Relaxed surfaces of BaCuAs (P213)

Miller indices refer to the conventional cell with roughly a = 6.7 Å. A slab's termination, or an adsorbate's site, needn't be the most stable one. Unless it was free, the lattice is the bulk crystal's, which may come from another functional.

A (110) slab with H added as an adsorbate (8 As, 8 Ba, 8 Cu and 1 H atoms), relaxed in r2SCAN with the first 12 atoms held:
25
Lattice="6.7047 0 0 0 9.4819 0 0 0 24.9353" pbc="T T F"
Ba 3.986 6.927 6.804
Ba 2.557 1.587 7.555
As 4.498 4.032 7.759
As 5.442 0.08 8.111
Cu 0.588 8.239 8.205
Cu 6.004 2.388 8.643
Cu 2.619 4.701 9.095
As 2.258 7.119 9.33
Cu 4.156 8.534 9.945
Ba 6.112 5.657 9.992
As 1.194 2.999 10.111
Ba 0.815 -0.001 11.192
Ba 4.129 2.433 11.382
As 4.545 8.856 12.326
Cu 0.794 3.339 12.456
Ba 2.758 6.191 12.487
As 5.653 4.717 13.149
Cu 5.977 7.124 13.333
Cu 2.657 0.041 13.733
As 2.176 2.364 14.178
Cu 3.925 3.993 14.635
As 1.096 7.948 14.61
Ba 5.897 0.945 14.835
Ba 0.847 4.989 15.706
H 3.547 4.741 15.979

A (110) slab with H added as an adsorbate (8 As, 8 Ba, 8 Cu and 1 H atoms), relaxed in r2SCAN with the first 12 atoms held:
25
Lattice="6.7047 0 0 0 9.4819 0 0 0 24.9353" pbc="T T F"
Ba 3.986 6.927 6.804
Ba 2.557 1.587 7.555
As 4.498 4.032 7.759
As 5.442 0.08 8.111
Cu 0.588 8.239 8.205
Cu 6.004 2.388 8.643
Cu 2.619 4.701 9.095
As 2.258 7.119 9.33
Cu 4.156 8.534 9.945
Ba 6.112 5.657 9.992
As 1.194 2.999 10.111
Ba 0.815 -0.001 11.192
Ba 4.15 2.401 11.317
As 4.535 8.84 12.343
Cu 0.792 3.341 12.473
Ba 2.774 6.128 12.488
As 5.62 4.751 13.062
Cu 6.006 7.142 13.335
Cu 2.643 0.026 13.79
As 2.229 2.381 14.159
As 1.167 7.836 14.65
Cu 4.249 3.529 14.651
Ba 5.945 0.843 14.918
Ba 0.597 4.841 15.655
H 5.128 3.322 16.008

A (110) slab with H added as an adsorbate (8 As, 8 Ba, 8 Cu and 1 H atoms, net moment 1 μB), relaxed in r2SCAN with the first 12 atoms held:
25
Lattice="6.7047 0 0 0 9.4819 0 0 0 24.9353" pbc="T T F"
Ba 3.986 6.927 6.804
Ba 2.557 1.587 7.555
As 4.498 4.032 7.759
As 5.442 0.08 8.111
Cu 0.588 8.239 8.205
Cu 6.004 2.388 8.643
Cu 2.619 4.701 9.095
As 2.258 7.119 9.33
Cu 4.156 8.534 9.945
Ba 6.112 5.657 9.992
As 1.194 2.999 10.111
Ba 0.815 -0.001 11.192
Ba 4.141 2.358 11.297
Ba 2.75 6.131 12.427
As 4.588 8.804 12.369
Cu 0.771 3.306 12.47
As 5.59 4.713 13.069
Cu 6.002 7.078 13.387
Cu 2.686 0.005 13.74
As 2.091 2.289 14.23
Cu 3.981 3.642 14.411
As 1.098 7.932 14.694
Ba 5.83 0.934 14.926
H 2.086 6.783 15.07
Ba 0.54 4.713 15.69

A (110) slab with CO added as an adsorbate (8 As, 8 Ba, 1 C, 8 Cu and 1 O atoms), relaxed in r2SCAN with the first 12 atoms held:
26
Lattice="6.7047 0 0 0 9.4819 0 0 0 24.9353" pbc="T T F"
Ba 3.986 6.927 6.804
Ba 2.557 1.587 7.555
As 4.498 4.032 7.759
As 5.442 0.08 8.111
Cu 0.588 8.239 8.205
Cu 6.004 2.388 8.643
Cu 2.619 4.701 9.095
As 2.258 7.119 9.33
Cu 4.156 8.534 9.945
Ba 6.112 5.657 9.992
As 1.194 2.999 10.111
Ba 0.815 -0.001 11.192
Ba 4.133 2.366 11.348
As 4.573 8.815 12.344
Ba 2.767 6.152 12.439
Cu 0.795 3.336 12.457
As 5.59 4.709 13.1
Cu 6.01 7.121 13.367
Cu 2.679 9.468 13.769
As 2.148 2.349 14.223
Cu 4.121 3.616 14.625
As 1.201 7.797 14.668
Ba 6.007 0.749 14.958
Ba 0.62 4.887 15.662
C 4.642 3.35 16.353
O 5.088 2.578 17.13

A (110) slab with CO added as an adsorbate (8 As, 8 Ba, 1 C, 8 Cu and 1 O atoms), relaxed in r2SCAN with the first 12 atoms held:
26
Lattice="6.7047 0 0 0 9.4819 0 0 0 24.9353" pbc="T T F"
Ba 3.986 6.927 6.804
Ba 2.557 1.587 7.555
As 4.498 4.032 7.759
As 5.442 0.08 8.111
Cu 0.588 8.239 8.205
Cu 6.004 2.388 8.643
Cu 2.619 4.701 9.095
As 2.258 7.119 9.33
Cu 4.156 8.534 9.945
Ba 6.112 5.657 9.992
As 1.194 2.999 10.111
Ba 0.815 -0.001 11.192
Ba 4.145 2.356 11.302
As 4.579 8.814 12.336
Ba 2.781 6.138 12.443
Cu 0.8 3.334 12.471
As 5.59 4.698 13.088
Cu 6.017 7.122 13.358
Cu 2.697 9.449 13.777
As 2.192 2.336 14.18
Cu 4.185 3.54 14.62
As 1.197 7.803 14.66
Ba 6.011 0.77 14.912
Ba 0.693 4.889 15.635
C 4.76 3.543 16.358
O 4.864 4.112 17.382

A (110) slab with CO added as an adsorbate (8 As, 8 Ba, 1 C, 8 Cu and 1 O atoms), relaxed in r2SCAN with the first 12 atoms held:
26
Lattice="6.7047 0 0 0 9.4819 0 0 0 24.9353" pbc="T T F"
Ba 3.986 6.927 6.804
Ba 2.557 1.587 7.555
As 4.498 4.032 7.759
As 5.442 0.08 8.111
Cu 0.588 8.239 8.205
Cu 6.004 2.388 8.643
Cu 2.619 4.701 9.095
As 2.258 7.119 9.33
Cu 4.156 8.534 9.945
Ba 6.112 5.657 9.992
As 1.194 2.999 10.111
Ba 0.815 -0.001 11.192
Ba 4.138 2.373 11.33
As 4.567 8.82 12.335
Ba 2.765 6.152 12.448
Cu 0.83 3.307 12.482
As 5.615 4.699 13.076
Cu 6.007 7.134 13.362
Cu 2.692 9.455 13.779
As 2.179 2.333 14.252
Cu 4.091 3.725 14.608
As 1.172 7.834 14.676
Ba 5.985 0.799 14.89
Ba 0.644 4.926 15.696
C 3.905 4.119 16.378
O 3.246 4.505 17.268

A (110) slab (8 As, 8 Ba and 8 Cu atoms), relaxed in r2SCAN with the first 12 atoms held:
24
Lattice="6.7047 0 0 0 9.4819 0 0 0 24.9353" pbc="T T F"
Ba 3.986 6.927 6.804
Ba 2.557 1.587 7.555
As 4.498 4.032 7.759
As 5.442 0.08 8.111
Cu 0.588 8.239 8.205
Cu 6.004 2.388 8.643
Cu 2.619 4.701 9.095
As 2.258 7.119 9.33
Cu 4.156 8.534 9.945
Ba 6.112 5.657 9.992
As 1.194 2.999 10.111
Ba 0.815 -0.001 11.192
Ba 4.171 2.36 11.233
As 4.545 8.844 12.324
Ba 2.76 6.186 12.436
Cu 0.814 3.32 12.486
As 5.61 4.721 13.109
Cu 5.969 7.145 13.347
Cu 2.653 9.448 13.794
Cu 3.941 3.588 14.219
As 2.082 2.273 14.321
As 1.147 7.804 14.678
Ba 5.911 0.761 14.887
Ba 0.65 4.908 15.623
